Relaxed structures from a DFT study of these cases:
- tetrakis(dimethylamido)hafnium adsorbed on a full inhibitor layer of trichloro(propyl)silane (bound by Si(nPr)Cl3 → SiC3H7Cl* + 2 Cl*; 1.3 per nm²) on bare Ru(0001)
- the reaction Hf(NMe2)4 → C8H23HfN4* + H* (by C-H scission; Hf(NMe2)4 = tetrakis(dimethylamido)hafnium) at a full inhibitor layer of trichloro(propyl)silane (bound by Si(nPr)Cl3 → SiC3H7Cl* + 2 Cl*; 1.3 per nm²) on bare Ru(0001)
- tetrakis(dimethylamido)hafnium adsorbed on a full inhibitor layer of trichloro(propyl)silane (bound by Si(nPr)Cl3 → SiC3H7Cl* + 2 Cl*; 1.3 per nm²), less one molecule per cell, on bare Ru(0001)
- the reaction Hf(NMe2)4 → C8H23HfN4* + H* (by C-H scission; Hf(NMe2)4 = tetrakis(dimethylamido)hafnium) at a full inhibitor layer of trichloro(propyl)silane (bound by Si(nPr)Cl3 → SiC3H7Cl* + 2 Cl*; 1.3 per nm²), less one molecule per cell, on bare Ru(0001)

They can include metastable forms and reference structures, such as a clean host or a free molecule. Learned potentials proposed many of the starting structures, and made any amorphous part.

A slab (C11Cl3H31HfN4Ru100Si), relaxed in r2SCAN+rVV10 with the first 50 atoms held:
151
Lattice="13.485 0 0 -6.7425 11.6784 0 0 0 25" pbc="T T F"
Ru 0 1.557 6
Ru 2.697 1.557 6
Ru 5.394 1.557 6
Ru 8.091 1.557 6
Ru 10.788 1.557 6
Ru -1.349 3.893 6
Ru 1.348 3.893 6
Ru 4.045 3.893 6
Ru 6.742 3.893 6
Ru 9.439 3.893 6
Ru -2.697 6.229 6
Ru 0 6.229 6
Ru 2.697 6.229 6
Ru 5.394 6.229 6
Ru 8.091 6.229 6
Ru -4.046 8.564 6
Ru -1.349 8.564 6
Ru 1.348 8.564 6
Ru 4.045 8.564 6
Ru 6.742 8.564 6
Ru -5.394 10.9 6
Ru -2.697 10.9 6
Ru 0 10.9 6
Ru 2.697 10.9 6
Ru 5.394 10.9 6
Ru 1.348 0.779 8.126
Ru 4.045 0.779 8.126
Ru 6.742 0.779 8.126
Ru 9.439 0.779 8.126
Ru 12.136 0.779 8.126
Ru 0 3.114 8.126
Ru 2.697 3.114 8.126
Ru 5.394 3.114 8.126
Ru 8.091 3.114 8.126
Ru 10.788 3.114 8.126
Ru -1.349 5.45 8.126
Ru 1.348 5.45 8.126
Ru 4.045 5.45 8.126
Ru 6.742 5.45 8.126
Ru 9.439 5.45 8.126
Ru -2.697 7.786 8.126
Ru 0 7.786 8.126
Ru 2.697 7.786 8.126
Ru 5.394 7.786 8.126
Ru 8.091 7.786 8.126
Ru -4.046 10.121 8.126
Ru -1.349 10.121 8.126
Ru 1.348 10.121 8.126
Ru 4.045 10.121 8.126
Ru 6.742 10.121 8.126
Ru 0.006 1.552 10.244
Ru 2.698 1.561 10.226
Ru -1.349 3.902 10.243
Ru -1.35 8.565 10.242
Ru 1.356 8.562 10.233
Ru 4.039 8.563 10.238
Ru -5.394 10.9 10.243
Ru -0.008 10.907 10.211
Ru 5.393 10.902 10.232
Ru 10.785 1.542 10.27
Ru 5.395 1.551 10.264
Ru 8.089 1.554 10.267
Ru 1.358 3.907 10.254
Ru 4.046 3.897 10.251
Ru 6.761 3.905 10.263
Ru 9.431 3.905 10.277
Ru -2.714 6.231 10.262
Ru 0.002 6.224 10.257
Ru 2.689 6.224 10.255
Ru 5.41 6.231 10.257
Ru 8.092 6.229 10.302
Ru -4.047 8.546 10.252
Ru 6.746 8.547 10.252
Ru -2.693 10.905 10.257
Ru 2.695 10.896 10.252
Ru 1.378 0.774 12.296
Ru 4.056 0.773 12.323
Ru 6.733 0.767 12.284
Ru 12.163 0.782 12.301
Ru -0.007 3.133 12.283
Ru 2.697 3.117 12.313
Ru 5.419 3.099 12.283
Ru 8.088 3.098 12.289
Ru 10.814 3.1 12.285
Ru -1.321 5.482 12.295
Ru 1.345 5.473 12.299
Ru 4.01 5.475 12.283
Ru -2.66 7.804 12.279
Ru 0.002 7.792 12.291
Ru 2.693 7.778 12.303
Ru 5.368 7.807 12.279
Ru -4.017 10.11 12.275
Ru -1.327 10.11 12.284
Ru 1.28 10.092 12.326
Ru 4.084 10.089 12.331
Ru 6.712 10.131 12.274
Ru 9.41 0.791 12.365
Ru 8.078 7.898 12.436
Ru 6.648 5.413 12.456
Ru 9.514 5.41 12.452
Si 2.66 10.253 14.192
Cl 2.683 1.563 14.266
Cl -1.13 2.247 14.262
H 5.122 3.307 14.375
H -4.169 10.154 14.413
H 4.085 5.449 14.524
N 6.199 5.13 14.625
H -1.48 5.218 14.562
N 8.073 8.422 14.598
H 6.855 10.179 14.571
H 6.871 3.105 14.723
N 9.875 5.314 14.656
Hf 8.012 6.289 14.802
H -2.154 6.849 14.781
H -3.304 8.639 14.8
H 5.975 8.667 14.848
Cl 9.299 0.698 14.923
C 6 3.72 14.943
H 5.046 6.9 14.873
H 2.65 7.479 14.854
H 10.217 3.232 14.975
C -4.231 9.187 14.979
C -2.297 5.801 15.051
C 4.99 5.826 15.06
H 0.263 8.269 15.064
C 6.911 9.18 15.064
H 8.562 3.74 15.203
C 9.602 4.047 15.352
H 0.518 6.643 15.713
C 2.271 7.916 15.797
C 0.766 7.697 15.854
C 2.666 9.393 15.88
H 5.719 3.573 15.995
H -4.278 9.495 16.032
H -2.139 5.682 16.132
H 4.797 5.657 16.128
H 6.983 9.367 16.144
H 3.679 9.516 16.281
H 9.771 4.161 16.43
H 2.757 7.35 16.599
H 1.998 9.939 16.555
H 0.359 8.027 16.815
N 7.944 6.296 16.88
H -3.778 7.465 16.87
H 6.347 5.017 17.358
C 9.009 6.998 17.57
C 7.129 5.597 17.844
H 9.601 6.315 18.201
H 8.626 7.791 18.231
H 7.729 4.898 18.45
H 6.643 6.289 18.55

A slab (C11Cl3H31HfN4Ru100Si), relaxed in r2SCAN+rVV10 with the first 50 atoms held:
151
Lattice="13.485 0 0 -6.7425 11.6784 0 0 0 25" pbc="T T F"
Ru 0 1.557 6
Ru 2.697 1.557 6
Ru 5.394 1.557 6
Ru 8.091 1.557 6
Ru 10.788 1.557 6
Ru -1.349 3.893 6
Ru 1.348 3.893 6
Ru 4.045 3.893 6
Ru 6.742 3.893 6
Ru 9.439 3.893 6
Ru -2.697 6.229 6
Ru 0 6.229 6
Ru 2.697 6.229 6
Ru 5.394 6.229 6
Ru 8.091 6.229 6
Ru -4.046 8.564 6
Ru -1.349 8.564 6
Ru 1.348 8.564 6
Ru 4.045 8.564 6
Ru 6.742 8.564 6
Ru -5.394 10.9 6
Ru -2.697 10.9 6
Ru 0 10.9 6
Ru 2.697 10.9 6
Ru 5.394 10.9 6
Ru 1.348 0.779 8.126
Ru 4.045 0.779 8.126
Ru 6.742 0.779 8.126
Ru 9.439 0.779 8.126
Ru 12.136 0.779 8.126
Ru 0 3.114 8.126
Ru 2.697 3.114 8.126
Ru 5.394 3.114 8.126
Ru 8.091 3.114 8.126
Ru 10.788 3.114 8.126
Ru -1.349 5.45 8.126
Ru 1.348 5.45 8.126
Ru 4.045 5.45 8.126
Ru 6.742 5.45 8.126
Ru 9.439 5.45 8.126
Ru -2.697 7.786 8.126
Ru 0 7.786 8.126
Ru 2.697 7.786 8.126
Ru 5.394 7.786 8.126
Ru 8.091 7.786 8.126
Ru -4.046 10.121 8.126
Ru -1.349 10.121 8.126
Ru 1.348 10.121 8.126
Ru 4.045 10.121 8.126
Ru 6.742 10.121 8.126
Ru 0.006 1.552 10.244
Ru 2.698 1.561 10.226
Ru -1.35 3.902 10.243
Ru -1.35 8.566 10.242
Ru 1.356 8.562 10.233
Ru 4.038 8.563 10.238
Ru -5.394 10.9 10.242
Ru -0.008 10.907 10.211
Ru 5.392 10.902 10.231
Ru 10.785 1.542 10.27
Ru 5.395 1.551 10.264
Ru 8.089 1.554 10.267
Ru 1.358 3.906 10.253
Ru 4.046 3.898 10.251
Ru 6.761 3.904 10.264
Ru 9.43 3.905 10.278
Ru -2.714 6.232 10.262
Ru 0.002 6.224 10.256
Ru 2.689 6.224 10.255
Ru 5.41 6.231 10.258
Ru 8.092 6.229 10.302
Ru -4.047 8.546 10.253
Ru 6.746 8.547 10.252
Ru -2.693 10.905 10.257
Ru 2.695 10.897 10.252
Ru 1.378 0.774 12.295
Ru 4.056 0.772 12.323
Ru 6.733 0.768 12.284
Ru 12.163 0.781 12.301
Ru -0.006 3.133 12.282
Ru 2.697 3.117 12.313
Ru 5.418 3.098 12.283
Ru 8.088 3.098 12.289
Ru 10.815 3.1 12.285
Ru -1.32 5.483 12.294
Ru 1.344 5.472 12.298
Ru 4.01 5.475 12.283
Ru -2.659 7.804 12.279
Ru 0.002 7.792 12.291
Ru 2.693 7.777 12.303
Ru 5.368 7.806 12.279
Ru -4.016 10.11 12.275
Ru -1.328 10.11 12.284
Ru 1.281 10.093 12.326
Ru 4.083 10.09 12.33
Ru 6.712 10.132 12.273
Ru 9.41 0.791 12.366
Ru 8.078 7.899 12.435
Ru 6.648 5.412 12.457
Ru 9.514 5.41 12.453
Si 2.661 10.253 14.192
Cl 2.683 1.562 14.265
Cl -1.129 2.246 14.262
H 5.114 3.31 14.395
H -4.167 10.149 14.421
H 4.082 5.463 14.506
N 6.194 5.132 14.627
H -1.488 5.217 14.58
N 8.067 8.421 14.594
H 6.862 10.186 14.583
H 6.864 3.107 14.725
N 9.868 5.313 14.657
Hf 8.006 6.29 14.804
H -2.161 6.849 14.782
H -3.311 8.632 14.815
H 5.967 8.676 14.82
Cl 9.301 0.697 14.924
H 5.046 6.905 14.888
H 2.624 7.472 14.853
H 10.237 3.238 14.995
C 5.997 3.723 14.952
C -4.237 9.182 14.986
C -2.306 5.803 15.059
C 4.984 5.829 15.057
H 0.254 8.303 15.063
C 6.904 9.179 15.058
H 8.569 3.721 15.18
C 9.599 4.045 15.353
H 0.478 6.679 15.727
C 2.256 7.919 15.797
C 0.748 7.73 15.858
C 2.68 9.387 15.878
H 5.729 3.583 16.009
H -4.293 9.486 16.04
H 4.775 5.644 16.119
H -2.159 5.693 16.142
H 6.963 9.345 16.143
H 3.704 9.486 16.258
H 9.741 4.168 16.433
H 2.733 7.343 16.598
H 2.037 9.942 16.569
H 0.348 8.076 16.816
N 7.935 6.305 16.882
H -3.771 7.451 16.878
H 6.311 5.059 17.363
C 9.005 6.997 17.575
C 7.106 5.622 17.848
H 9.582 6.31 18.215
H 8.626 7.8 18.228
H 7.692 4.912 18.453
H 6.635 6.326 18.553

A slab (C11Cl3H31HfN4Ru100Si), relaxed in r2SCAN+rVV10 with the first 50 atoms held:
151
Lattice="13.485 0 0 -6.7425 11.6784 0 0 0 25" pbc="T T F"
Ru 0 1.557 6
Ru 2.697 1.557 6
Ru 5.394 1.557 6
Ru 8.091 1.557 6
Ru 10.788 1.557 6
Ru -1.349 3.893 6
Ru 1.348 3.893 6
Ru 4.045 3.893 6
Ru 6.742 3.893 6
Ru 9.439 3.893 6
Ru -2.697 6.229 6
Ru 0 6.229 6
Ru 2.697 6.229 6
Ru 5.394 6.229 6
Ru 8.091 6.229 6
Ru -4.046 8.564 6
Ru -1.349 8.564 6
Ru 1.348 8.564 6
Ru 4.045 8.564 6
Ru 6.742 8.564 6
Ru -5.394 10.9 6
Ru -2.697 10.9 6
Ru 0 10.9 6
Ru 2.697 10.9 6
Ru 5.394 10.9 6
Ru 1.348 0.779 8.126
Ru 4.045 0.779 8.126
Ru 6.742 0.779 8.126
Ru 9.439 0.779 8.126
Ru 12.136 0.779 8.126
Ru 0 3.114 8.126
Ru 2.697 3.114 8.126
Ru 5.394 3.114 8.126
Ru 8.091 3.114 8.126
Ru 10.788 3.114 8.126
Ru -1.349 5.45 8.126
Ru 1.348 5.45 8.126
Ru 4.045 5.45 8.126
Ru 6.742 5.45 8.126
Ru 9.439 5.45 8.126
Ru -2.697 7.786 8.126
Ru 0 7.786 8.126
Ru 2.697 7.786 8.126
Ru 5.394 7.786 8.126
Ru 8.091 7.786 8.126
Ru -4.046 10.121 8.126
Ru -1.349 10.121 8.126
Ru 1.348 10.121 8.126
Ru 4.045 10.121 8.126
Ru 6.742 10.121 8.126
Ru 0.01 1.55 10.243
Ru 2.699 1.556 10.219
Ru -1.35 3.9 10.247
Ru 4.043 3.892 10.234
Ru 6.739 3.9 10.247
Ru -0.001 6.226 10.241
Ru 5.405 6.241 10.245
Ru -1.348 8.564 10.244
Ru 1.356 8.562 10.232
Ru 4.04 8.566 10.239
Ru 6.748 8.552 10.249
Ru -5.392 10.9 10.245
Ru -0.007 10.902 10.215
Ru 5.397 10.899 10.231
Ru 10.786 1.544 10.27
Ru 5.39 1.559 10.251
Ru 8.094 1.552 10.27
Ru 1.358 3.904 10.261
Ru 9.437 3.9 10.296
Ru -2.711 6.231 10.258
Ru 2.69 6.224 10.259
Ru 8.101 6.233 10.299
Ru -4.048 8.545 10.259
Ru -2.694 10.899 10.255
Ru 2.698 10.898 10.255
Ru 6.728 0.738 12.272
Ru 1.379 0.774 12.297
Ru 4.065 0.778 12.316
Ru 12.167 0.777 12.299
Ru -0.009 3.121 12.28
Ru 2.715 3.097 12.345
Ru 5.45 3.117 12.319
Ru 8.049 3.116 12.314
Ru 10.827 3.096 12.291
Ru -1.312 5.479 12.291
Ru 1.341 5.484 12.312
Ru 4.031 5.483 12.29
Ru -2.661 7.806 12.281
Ru 0.01 7.797 12.284
Ru 2.708 7.782 12.309
Ru 5.364 7.802 12.28
Ru -4.014 10.107 12.278
Ru -1.332 10.106 12.286
Ru 1.282 10.089 12.329
Ru 4.081 10.1 12.322
Ru 6.718 10.128 12.278
Ru 9.42 0.782 12.363
Ru 9.542 5.417 12.45
Ru 6.669 5.462 12.383
Ru 8.079 7.886 12.447
H 2.639 4.675 13.351
C 6.452 3.444 14.184
Si 2.67 10.276 14.188
Cl 2.708 1.494 14.268
Cl -1.127 2.242 14.264
H 7.509 3.041 14.263
H -4.244 10.106 14.416
N 6.445 4.872 14.47
H -1.369 5.323 14.546
H 6.71 10.076 14.521
H 4.32 5.025 14.594
N 8.004 8.373 14.635
N 9.982 5.38 14.659
H -2.084 6.952 14.664
Hf 8.073 6.237 14.798
H 2.884 7.513 14.831
H 5.894 8.521 14.812
Cl 9.294 0.723 14.92
H 5.91 2.852 14.937
H -3.389 8.622 14.92
H 10.27 3.286 14.997
C -2.198 5.919 15.002
C 6.8 9.09 15.04
C -4.325 9.17 15.028
H 0.425 8.112 15.068
C 5.226 5.279 15.169
H 5.22 6.358 15.339
H 8.692 3.879 15.442
C 9.755 4.142 15.425
H 0.82 6.495 15.667
C 0.982 7.563 15.837
C 2.462 7.911 15.776
C 2.728 9.415 15.873
H 5.155 4.767 16.136
H -2.027 5.878 16.087
H 6.825 9.317 16.115
H -4.417 9.536 16.059
H 3.724 9.623 16.283
H 10.072 4.281 16.464
H 2.009 9.899 16.543
H 2.998 7.38 16.571
H 0.56 7.83 16.81
N 7.839 6.206 16.872
H 7.175 4.196 16.955
H 8.483 8.163 17.318
C 7.431 5.026 17.615
C 8.161 7.252 17.819
H 6.552 5.234 18.243
H 8.228 4.678 18.291
H 8.971 6.947 18.5
H 7.296 7.505 18.451
